Relaxed surfaces of Y4TaN5 (I4)

Miller indices refer to the conventional cell with roughly a = 7.5 Å, c = 4.9 Å. A slab's termination, or an adsorbate's site, needn't be the most stable one. Unless it was free, the lattice is the bulk crystal's, which may come from another functional.

A (130) slab (25 N, 5 Ta and 20 Y atoms), relaxed in r2SCAN+rVV10:
50
Lattice="4.8391 0 0 2.4196 11.84 0 0 0 25.129" pbc="T T F"
Y 2.406 2.37 7.842
N 2.421 4.74 7.774
Y 4.825 4.693 7.833
N 4.81 7.428 7.831
N 4.816 11.552 7.84
Y 2.417 7.148 7.853
N 2.13 9.481 7.944
Y 2.419 11.813 7.865
N 4.809 2.35 8.032
Ta 5.033 9.483 8.123
N 2.243 2.365 10.11
N 4.847 4.599 10.115
N 4.879 9.468 10.101
N 4.866 0.148 10.155
Ta 4.977 2.351 10.204
Y 2.417 4.735 10.186
Y 4.846 7.061 10.24
Y 2.421 0.036 10.282
N 2.427 7.115 10.268
Y 2.454 9.475 10.289
N 4.863 2.359 12.393
Y 2.432 2.377 12.538
Y 4.862 4.737 12.528
N 2.434 4.906 12.524
Ta 2.324 7.104 12.564
N 5.022 7.104 12.564
N 2.434 9.302 12.605
Y 4.862 9.471 12.601
Y 2.433 11.831 12.591
N 2.444 0.01 12.736
Y 4.84 2.332 14.847
Y 2.453 4.733 14.84
Ta 2.556 0.016 14.925
N 2.427 7.093 14.861
Y 4.846 7.147 14.889
Y 2.417 9.473 14.943
N 4.662 0.003 15.018
N 2.446 2.22 14.974
N 4.878 4.74 15.028
N 4.847 9.609 15.015
Ta 5.032 4.725 17.006
N 2.389 0.019 17.098
N 2.13 4.727 17.186
Y 2.419 2.395 17.263
N 4.817 2.655 17.288
N 4.809 6.78 17.298
Y 2.417 7.059 17.276
Y 4.825 9.515 17.296
Y 7.245 11.838 17.286
N 2.421 9.468 17.355

A (130) slab (40 N, 8 Ta and 32 Y atoms), relaxed in r2SCAN+rVV10:
80
Lattice="4.8391 0 0 2.4196 11.84 0 0 0 32.2329" pbc="T T F"
Y 2.405 2.375 7.843
N 2.42 4.74 7.776
Y 4.824 4.7 7.841
N 4.812 7.42 7.824
N 4.821 11.553 7.829
Y 2.427 7.146 7.851
N 2.132 9.479 7.932
Y 2.414 11.812 7.855
N 4.805 2.355 8.022
Ta 5.031 9.478 8.117
N 2.238 2.367 10.114
N 4.852 4.597 10.133
N 4.883 9.464 10.101
N 4.858 0.152 10.15
Ta 4.976 2.358 10.193
Y 2.413 4.738 10.193
Y 4.838 7.056 10.232
Y 2.411 0.034 10.252
N 2.449 7.111 10.276
Y 2.448 9.47 10.278
N 4.857 2.366 12.406
Y 2.424 2.376 12.542
Y 4.841 4.725 12.545
Y 0.008 0.008 12.553
N 2.433 4.909 12.564
Ta 2.575 7.091 12.588
N 4.647 7.099 12.582
N 2.435 9.286 12.608
Y 4.851 9.471 12.584
N 2.448 0.01 12.754
N 2.44 7.096 14.767
Ta 2.606 0.011 14.917
N 4.613 0.004 14.935
N 2.44 2.182 14.94
Y 4.847 2.379 14.914
Y 2.424 4.731 14.913
Y 4.839 7.09 14.932
Y 2.426 9.464 14.937
N 4.858 9.66 14.944
N 4.853 4.734 15.121
N 2.434 0.002 17.113
Y 0.004 0.006 17.32
Y 2.427 2.357 17.319
N 4.859 2.553 17.294
N 2.194 4.732 17.298
Ta 5.026 4.725 17.315
N 4.857 6.915 17.289
Y 2.426 7.112 17.295
Y 4.84 9.486 17.301
N 2.439 9.48 17.467
N 4.867 4.726 19.479
Y 4.851 7.104 19.649
N 2.435 7.29 19.625
Ta 2.576 9.483 19.644
Y 2.421 0.011 19.687
Y 4.843 2.36 19.691
Y 2.428 4.729 19.68
N 4.645 9.478 19.651
N 2.434 11.667 19.669
N 2.437 2.37 19.828
Ta 2.557 2.378 22.039
Y 4.83 4.702 21.982
Y 2.448 7.107 21.955
N 2.45 9.465 21.957
Y 4.838 9.52 22.001
Y 7.252 11.837 22.04
N 2.432 0.139 22.099
N 4.657 2.369 22.119
N 2.438 4.583 22.083
N 4.883 7.112 22.131
Ta 5.031 7.098 24.116
N 2.385 2.382 24.211
N 2.132 7.097 24.302
Y 2.404 0.036 24.392
Y 4.825 2.361 24.391
Y 2.414 4.764 24.378
N 4.822 5.023 24.403
N 4.812 9.156 24.409
Y 2.426 9.43 24.382
N 2.421 11.836 24.457

A (001) slab (25 N, 5 Ta and 20 Y atoms), relaxed in r2SCAN+rVV10 with the first 10 atoms held:
50
Lattice="7.4883 0 0 0 7.4883 0 0 0 25.3855" pbc="T T F"
N 0 0 12.489
Y 2.254 0.755 12.718
N 4.439 1.668 12.732
Y 6.733 2.254 12.718
N 1.668 3.049 12.732
N 5.82 4.439 12.732
Y 0.755 5.234 12.718
N 3.049 5.82 12.732
Y 5.234 6.733 12.718
Ta 3.744 3.744 12.896
Y 2.254 0.801 7.946
Y 6.687 2.254 7.946
Y 0.801 5.234 7.946
Y 5.234 6.687 7.946
N 4.433 1.707 7.974
N 1.707 3.055 7.974
N 5.781 4.433 7.974
N 3.055 5.781 7.974
N 0 0 8.131
Ta 3.744 3.744 8.221
N 3.744 3.744 10.187
Ta 0 0 10.316
N 2.119 0.714 10.268
N 6.774 2.119 10.268
N 0.714 5.369 10.268
N 5.369 6.774 10.268
Y 4.494 1.476 10.358
Y 1.476 2.994 10.358
Y 6.012 4.494 10.358
Y 2.994 6.012 10.358
Y 4.503 1.476 15.094
Y 1.476 2.986 15.094
N 3.744 3.744 15.067
Y 6.012 4.503 15.094
Y 2.986 6.012 15.094
N 2.083 0.709 15.191
N 6.779 2.083 15.191
N 0.709 5.405 15.191
N 5.405 6.779 15.191
Ta 0 0 15.292
Ta 3.744 3.744 17.134
N 0 0 17.26
Y 2.284 0.83 17.537
N 4.427 1.692 17.471
Y 6.658 2.284 17.537
N 1.692 3.061 17.471
N 5.796 4.427 17.471
Y 0.83 5.204 17.537
N 3.061 5.796 17.471
Y 5.204 6.658 17.537

A (101) slab (15 N, 3 Ta and 12 Y atoms), relaxed in r2SCAN+rVV10 with the first 10 atoms held:
30
Lattice="5.8216 0 0 1.0056 5.7341 0 0 0 26.8907" pbc="T T F"
Y 2.942 4.416 11.714
N 4.928 3.231 12.222
Y 0.965 1.796 12.528
N 3.028 0.365 12.971
Ta 5.748 4.828 13.486
N 1.777 3.671 13.726
Y 3.852 2.249 14.145
N 5.699 0.805 14.475
Y 2.881 5.364 14.959
N 4.912 4.125 15.176
Y 4.107 0.396 7.689
N 1.117 5.044 8.327
Y 2.798 3.533 8.435
N 5.04 1.944 8.98
Ta 0.859 0.778 9.446
N 3.859 5.269 9.567
Y 5.822 3.905 10.059
N 1.932 2.574 10.401
Y 3.861 1.297 10.918
N 0.065 0.05 11.199
Y 0.906 2.709 15.757
N 2.856 1.461 16.338
Y 4.786 0.104 16.669
N 1.921 4.412 17.134
Ta 3.619 3.085 17.65
N 5.565 2.024 17.718
Y 1.978 0.476 18.306
N 4.642 4.71 18.318
Y 0.657 3.535 18.979
N 2.67 2.455 19.128

A (123) slab (40 N, 8 Ta and 32 Y atoms), relaxed in r2SCAN+rVV10 with the first 28 atoms held:
80
Lattice="5.8216 0 0 -1.0056 16.0367 0 0 0 26.7511" pbc="T T F"
Y 4.858 8.321 11.259
Y 0.965 12.658 11.548
N 1.777 14.881 11.63
Y 3.886 0.929 11.835
N 4.928 3.25 12.01
Ta -0.074 5.267 12.29
N 0.883 7.243 12.276
Y 1.936 9.561 12.425
N 3.028 11.649 12.655
Y 3.852 13.868 12.712
N -0.91 16.008 12.65
Y 0.965 2.168 13.001
N 1.777 4.391 13.084
Y 2.881 6.476 13.288
N 3.922 8.797 13.463
Ta 4.742 10.814 13.744
N -0.123 12.79 13.729
Y 0.93 15.108 13.878
N 3.028 1.159 14.109
N 4.912 5.518 14.103
Y 3.852 3.378 14.165
Y -0.041 7.715 14.454
N 0.771 9.938 14.537
Y 1.875 12.022 14.741
N 2.917 14.344 14.916
Ta 4.742 0.324 15.197
N -0.123 2.301 15.182
Y 0.93 4.618 15.331
N 1.355 2.956 7.695
N 3.003 6.521 7.988
Y 4.056 8.981 8.069
Ta 2.227 4.605 8.186
N -0.672 10.961 8.401
Y 0.099 13.225 8.363
Y 2.817 1.487 8.566
N 0.899 15.4 8.841
N 3.818 3.771 8.901
Y 4.926 5.917 8.999
N -0.019 8.204 9.141
N 1.748 12.186 9.431
Ta 0.844 10.281 9.486
Y 0.018 2.731 9.606
Y 2.879 14.564 9.557
N 4.938 0.561 9.769
N 1.115 4.936 9.808
Y 1.944 7.176 10.013
N 2.818 9.34 10.022
Y 3.816 11.459 10.289
N 4.908 13.704 10.446
Ta -0.052 15.731 10.582
N 1.885 1.715 10.711
Y 2.935 4.004 11.079
N 4.052 6.101 11.165
N 0.02 10.487 11.286
N 1.99 6.697 15.602
Y 2.855 8.893 15.563
N 3.861 11.077 15.68
Y 4.824 13.292 15.897
N -0.221 15.514 16.082
Y 1.893 1.534 16.272
N 2.846 3.868 16.532
N 4.678 7.856 16.735
Ta 3.715 5.875 16.764
Y -0.009 10.122 16.808
N 3.984 0.534 16.995
N 0.979 12.238 17.109
Y 1.925 14.404 17.14
Y 4.782 2.795 17.29
N -0.183 4.981 17.415
Ta 2.967 11.317 17.538
Y 0.853 7.085 17.631
N 1.995 9.355 17.711
N 3.753 13.291 18.003
N 0.79 1.957 18.282
Y 4.783 15.868 18.281
N 2.845 6.17 18.406
Y 1.637 4.046 18.541
N 4.423 10.574 18.697
Y 3.629 8.44 18.831
Y -0.353 12.468 19.088

A (110) slab (15 N, 3 Ta and 12 Y atoms), relaxed in r2SCAN+rVV10 with the first 14 atoms held:
30
Lattice="4.8391 0 0 2.4196 5.295 0 0 0 30.2855" pbc="T T F"
Y 2.419 4.235 11.877
N 4.852 4.319 12.045
Y 4.838 2.128 12.945
N 2.433 1.96 13.029
Ta 2.597 0 14.005
N 4.609 0 14.005
N 4.852 3.335 14.982
Y 2.419 3.167 15.065
N 2.433 0.976 15.965
Y 4.838 1.06 16.133
Y 4.838 4.235 17.172
N 2.433 4.319 17.34
Y 2.419 2.128 18.24
N 4.852 1.96 18.324
Y 2.424 2.038 7.623
N 4.769 1.752 7.815
N 2.134 0.119 8.751
Ta 0.181 0.14 8.872
Y 4.854 3.247 9.64
N 2.448 3.273 9.603
N 4.85 1.017 10.724
Y 2.432 1.089 10.868
Ta 0.173 0.009 19.259
N 2.199 0.011 19.311
N 2.437 3.335 20.371
Y 4.832 3.155 20.451
N 4.808 0.901 21.154
Y 2.413 1.043 21.359
Y 2.398 4.391 22.429
N 4.875 4.412 22.388

A (100) slab (15 N, 3 Ta and 12 Y atoms), relaxed in r2SCAN+rVV10 with the first 10 atoms held:
30
Lattice="4.8391 0 0 0 7.4883 0 0 0 25.7979" pbc="T T F"
Y 2.419 4.499 11.394
N 0.013 4.439 11.572
N 2.433 6.793 11.981
Y 4.838 6.733 12.159
Y 2.419 1.49 12.893
N 0.013 1.668 12.953
Ta 0.177 3.744 13.649
N 2.19 3.744 13.649
N 0.013 5.82 14.344
Y 2.419 5.999 14.404
Y 0 0.863 7.661
N 2.401 0.768 7.982
N 0.016 2.941 8.376
Y 2.416 3.015 8.442
Y 0.01 5.175 9.221
N 2.45 5.385 9.253
Ta 2.58 7.418 9.766
N 4.637 7.466 9.766
N 2.434 2.147 10.579
Y 4.837 2.233 10.699
Y 0.014 0.811 15.097
N 2.454 0.745 15.242
N 0.031 3.02 15.975
Y 2.409 3.085 16.029
Y 0.006 5.311 16.656
N 2.404 5.493 16.698
Ta 2.586 0.048 17.105
N 4.566 0.027 17.313
N 2.317 1.761 18.061
Y 0.011 2.027 18.162

A (112) slab (25 N, 5 Ta and 20 Y atoms), relaxed in r2SCAN+rVV10 with the first 19 atoms held:
50
Lattice="5.8216 0 0 0 10.59 0 0 0 26.2204" pbc="T T F"
Y 0.965 2.128 11.093
N 0.883 7.255 11.071
N 1.777 4.319 11.48
Y 1.936 9.53 11.537
Y 2.881 6.355 11.968
N 3.028 0.976 12.051
Y 3.852 3.167 12.412
N 3.922 8.63 12.46
N 4.912 5.295 12.645
Ta 4.742 0 13.015
N 5.699 1.96 13.272
Y 5.781 7.423 13.293
Y 0.93 4.235 13.737
N 0.771 9.614 13.68
Y 1.875 1.06 14.169
N 2.022 6.271 14.252
Y 2.847 8.462 14.613
N 2.917 3.335 14.661
N 3.906 0 14.845
N 5.333 1.1 7.872
Y 0.224 3.13 8.048
N 0.225 8.776 8.268
Ta 0.826 10.523 8.713
N 0.938 5.273 8.818
Y 1.817 7.421 8.817
N 1.946 2.173 8.985
Y 2.897 4.294 9.441
N 2.73 9.596 9.386
Y 3.839 1.036 9.535
N 3.981 6.265 9.919
Y 4.766 8.444 10.079
N 4.931 3.334 10.151
N 0.023 10.582 10.539
Ta 5.787 5.341 10.568
Ta 3.8 5.312 15.196
Y 4.822 2.14 15.455
N 4.732 7.263 15.53
Y 0.013 9.492 15.938
N 5.614 4.337 15.955
Y 0.951 6.359 16.401
N 0.993 0.957 16.517
Ta 2.995 0.018 16.804
Y 1.888 3.113 16.813
N 2.008 8.596 16.756
N 3.012 5.276 17.005
N 3.8 1.967 17.589
Y 3.713 7.602 17.732
N 4.451 9.716 17.874
Y 4.632 4.161 18.108
Y 5.523 0.896 18.496

A (231) slab (30 N, 6 Ta and 24 Y atoms), relaxed in r2SCAN+rVV10 with the first 23 atoms held:
60
Lattice="5.8216 0 0 -0.7936 12.2111 0 0 0 26.4606" pbc="T T F"
Y 3.981 8.77 11.067
N 0.91 4.091 11.177
Y 3.058 11.998 11.467
N 0.234 7.43 11.7
Y 2.941 3.022 11.839
N 4.916 10.723 12.193
N 4.939 1.823 12.26
Ta 2.085 6.407 12.291
Y 1.081 9.501 12.604
N 3.799 5.116 12.753
Y 0.964 0.525 12.975
N 2.921 8.057 13.085
Y 0.041 3.752 13.376
N 2.246 11.396 13.609
Y 4.952 6.988 13.747
N 1.899 2.478 14.102
N 1.129 5.789 14.169
Ta 4.096 10.373 14.2
Y 3.886 1.256 14.512
N -0.011 9.082 14.662
Y 2.975 4.491 14.884
N 4.932 12.023 14.994
Y 2.052 7.719 15.284
Y 5.085 4.073 7.689
Y 4.014 7.422 7.996
N 1.479 11.597 7.997
N 0.859 2.857 8.548
N -0.018 6.042 8.591
Y 2.759 1.475 8.663
Ta 2.943 10.642 8.694
N 4.786 9.278 8.955
Y 1.988 4.792 9.154
N 4.654 0.089 9.328
Y 0.998 7.997 9.509
N 4.069 3.433 9.702
Y 0.045 11.257 9.711
N 2.916 6.758 10.228
Ta 0.075 2.454 10.352
N 2.091 10.078 10.397
Y 4.868 5.54 10.707
N 1.788 1.139 10.788
N 5.039 3.157 15.558
Y 1.146 10.94 15.651
N 3.966 6.48 15.971
N 3.138 9.732 16.094
Ta 1.117 2.15 16.155
N 2.762 0.843 16.651
Y 0.126 5.202 16.693
N 1.939 3.743 16.847
Y 5.023 8.511 16.913
Y 4.026 11.686 17.184
N 1.266 7.144 17.386
N 0.112 1.376 17.731
Y 4.036 2.724 17.659
Ta 3.175 6.152 17.791
N 0.209 10.515 17.77
N 4.438 4.779 18.268
Y 2.044 9.047 18.447
N 3.769 7.719 18.619
Y 1.704 0.186 18.66

A (111) slab (30 N, 6 Ta and 24 Y atoms), relaxed in r2SCAN+rVV10 with the first 24 atoms held:
60
Lattice="8.9158 0 0 -2.6265 8.5201 0 0 0 27.0148" pbc="T T F"
N 6.348 0.682 11.417
Y 0.635 4.795 11.52
N 4.583 3.199 11.701
Ta -1.409 7.622 12.002
Y 8.282 1.786 12.221
N 2.554 5.91 12.345
N 3.05 0.185 12.54
Y 6.352 4.538 12.585
Y 4.396 7.272 12.941
N 1.394 3.117 13.008
N -0.737 5.911 13.203
Y 5.093 1.504 13.306
N -2.502 8.428 13.487
Ta 3.048 4.331 13.788
Y 1.198 7.015 14.007
N 7.011 2.619 14.131
N 4.881 5.414 14.326
Y 1.894 1.247 14.372
Y -0.062 3.982 14.727
N 3.225 8.346 14.794
N 3.721 2.621 14.989
Y -1.992 6.734 15.092
N 1.956 5.137 15.273
Ta 7.506 1.04 15.574
N -0.123 4.564 7.799
Y 3.623 2.801 8.017
Ta 1.325 5.542 8.68
Y 0.046 2.618 8.861
N 5.241 3.886 8.902
N 2.987 6.695 9.061
Y 7.128 5.249 9.157
N 4.144 1.384 9.491
N 1.985 3.856 9.594
Y 5.009 8.145 9.718
N 0.154 6.414 9.95
Ta 5.708 2.433 10.232
Y 3.916 5.119 10.441
N 0.66 0.683 10.636
Y 1.815 7.923 10.627
N 7.612 3.543 10.688
Y 2.527 2.001 11.119
N 5.854 6.451 11.136
Y 5.61 3.717 15.849
N -0.097 7.902 15.928
N 0.388 2.158 16.184
Y 3.719 6.525 16.159
Y 4.509 0.605 16.697
N -1.371 4.987 16.654
N 5.635 7.805 16.7
N 6.485 1.856 16.949
Y 2.445 3.49 16.883
Ta 0.298 6.279 17.391
Y 1.16 0.366 17.6
N 4.201 4.86 17.702
N 2.12 7.171 17.759
Y -0.723 3.189 17.955
N 1.057 4.6 18.334
Y 6.119 6.045 18.313
N -0.842 7.038 18.659
Y 2.731 5.692 19.208

A (123) slab (40 N, 8 Ta and 32 Y atoms), relaxed in r2SCAN+rVV10 with the first 29 atoms held:
80
Lattice="5.8216 0 0 -1.0056 16.0367 0 0 0 26.7915" pbc="T T F"
Y 2.881 6.476 11.42
N 3.922 8.797 11.595
Ta 4.742 10.814 11.875
N -0.123 12.79 11.861
Y 0.93 15.108 12.01
N 3.028 1.159 12.24
N 4.912 5.518 12.235
Y 3.852 3.378 12.297
Y -0.041 7.715 12.586
N 0.771 9.938 12.668
Y 1.875 12.022 12.873
N 2.917 14.344 13.048
Ta 4.742 0.324 13.329
N -0.123 2.301 13.314
Y 0.93 4.618 13.463
N 2.022 6.706 13.693
N 3.906 11.065 13.688
Y 2.847 8.925 13.75
Y 4.775 13.262 14.039
N -0.234 15.485 14.122
Y 1.875 1.533 14.326
N 2.917 3.854 14.501
Ta 3.737 5.871 14.782
N 4.693 7.847 14.767
Y -0.075 10.165 14.916
N 3.906 0.575 15.141
N 1.017 12.253 15.147
Y 1.841 14.472 15.203
Y 4.775 2.772 15.492
Y 3.127 14.649 7.67
N 5.18 0.521 8.048
Y 0.138 2.719 7.98
Y 2.1 7.05 8.284
N 0.932 4.935 8.441
N 2.966 9.164 8.53
Y 3.836 11.268 8.567
N 4.856 13.852 8.775
N 1.787 1.735 9.065
Y 2.898 4.036 9.149
Ta -0.146 15.807 9.138
N 3.925 6.138 9.336
Y 4.809 8.37 9.503
Y 0.834 12.672 9.652
N 1.805 14.901 9.654
N -0.208 10.577 9.78
Y 3.819 0.984 9.933
N 4.921 3.213 10.046
Ta -0.013 5.243 10.144
N 0.931 7.276 10.268
Y 1.834 9.592 10.502
N 2.949 11.659 10.736
Y 3.788 13.85 10.869
N -0.986 16.029 10.919
Y 0.949 2.184 11.213
N 1.843 4.36 11.213
N -0.218 4.986 15.609
Y 0.881 7.077 15.67
N 1.936 9.431 16.051
Ta 2.779 11.415 16.323
N 3.709 13.417 16.327
Y 4.828 15.682 16.406
N 0.988 1.742 16.711
Y 1.897 3.877 16.719
N 2.817 6.139 16.718
N 4.633 10.569 16.953
Ta 3.017 0.812 17.123
Y 3.843 8.37 17.093
Y -0.109 12.591 17.203
N 1.031 14.922 17.324
N 3.86 2.878 17.609
Y 4.751 5.16 17.777
N 0.023 7.341 17.858
N 1.888 11.723 17.971
Y 1.009 9.533 18.241
N 4.468 0.116 18.306
Ta 1.671 6.456 18.444
Y 2.675 13.996 18.415
Y 5.585 2.06 18.654
N 0.895 4.591 18.736
N 2.51 8.098 19.006
